Relaxed structures: Ge0.9375Sn0.0625/Si0.625Ge0.375 on Si0.125Ge0.875(001)

Each layer is strained to the substrate's lattice, and an alloy is one quasirandom cell.

A superlattice of the two layers (Ge62Si32Sn2), relaxed in r2SCAN:
96
Lattice="7.9521 0 0 0 7.9521 0 0 0 33.5815" pbc="T T T"
Ge 0.012 0.005 0.739
Ge 3.984 3.975 0.694
Ge 7.944 3.968 0.711
Ge 3.964 7.951 0.722
Ge 1.995 3.972 2.111
Ge 1.995 0.002 2.176
Ge 5.957 3.978 2.152
Ge 5.957 7.949 2.155
Ge 2.002 2.018 3.557
Ge 5.95 1.988 3.58
Ge 1.989 5.932 3.563
Ge 5.96 5.962 3.595
Ge 0.015 2.009 4.963
Ge 3.96 2.008 5.017
Ge 0.016 5.942 5.01
Ge 3.956 5.941 5.015
Ge 0.079 0.026 6.361
Ge 3.888 7.95 6.402
Ge 7.951 3.947 6.451
Ge 3.977 3.974 6.491
Ge 1.964 0.024 7.889
Sn 5.977 0.018 7.91
Ge 5.983 3.948 7.915
Ge 1.969 3.958 7.903
Ge 1.906 5.969 9.287
Ge 1.987 1.992 9.379
Ge 6.058 5.868 9.379
Ge 5.958 2.074 9.472
Ge 0.028 5.944 10.839
Ge 0.018 2.01 10.851
Ge 3.953 2.015 10.874
Sn 3.959 5.949 10.854
Ge -0.001 0.001 12.259
Ge 0.031 3.977 12.305
Ge 3.982 0.088 12.36
Ge 3.95 3.898 12.406
Ge 1.964 0.018 13.732
Ge 5.994 0.021 13.747
Ge 5.992 3.96 13.75
Ge 1.962 3.961 13.8
Ge 1.952 1.968 15.199
Ge 6.003 1.99 15.199
Ge 1.978 5.985 15.173
Ge 5.978 5.967 15.165
Ge 3.972 1.979 16.572
Ge 0.002 5.975 16.629
Ge 3.977 5.976 16.581
Ge 0.007 1.98 16.666
Ge 3.98 0.007 18.023
Si 0.031 3.982 18.002
Ge 3.945 3.972 17.991
Si -0.001 7.949 18.031
Si 1.96 0 19.372
Si 5.995 0.021 19.37
Si 1.959 3.977 19.378
Ge 5.994 3.954 19.358
Si 1.971 1.982 20.705
Si 5.982 1.964 20.727
Si 1.976 5.971 20.699
Ge 5.977 5.988 20.742
Si 3.973 1.979 22.009
Si 3.937 5.971 22.037
Si 0.004 1.98 22.074
Si 0.041 5.97 22.086
Ge 3.966 0.004 23.408
Si 0.03 3.977 23.391
Ge 3.944 3.969 23.379
Si 0.008 7.948 23.418
Si 1.96 0.024 24.764
Si 1.961 3.951 24.762
Ge 5.991 4.007 24.757
Si 5.989 7.922 24.76
Si 1.97 1.984 26.091
Ge 5.982 1.961 26.12
Ge 1.998 5.968 26.113
Si 5.954 5.99 26.142
Ge 0.041 1.981 27.534
Ge 3.937 1.98 27.468
Si 3.992 5.973 27.476
Ge 7.934 5.973 27.539
Si 0.011 0.004 28.921
Si 0.03 3.974 28.894
Ge 3.946 4.001 28.859
Ge 3.964 7.928 28.887
Si 5.985 0.027 30.23
Ge 5.987 3.947 30.237
Si 1.967 3.986 30.258
Si 1.967 7.942 30.268
Si 1.985 1.988 31.582
Si 5.966 1.956 31.604
Si 1.978 5.964 31.601
Ge 5.974 5.996 31.604
Si 0.002 1.978 32.92
Si 3.973 1.979 32.911
Si 3.952 5.971 32.929
Si 0.024 5.971 32.954
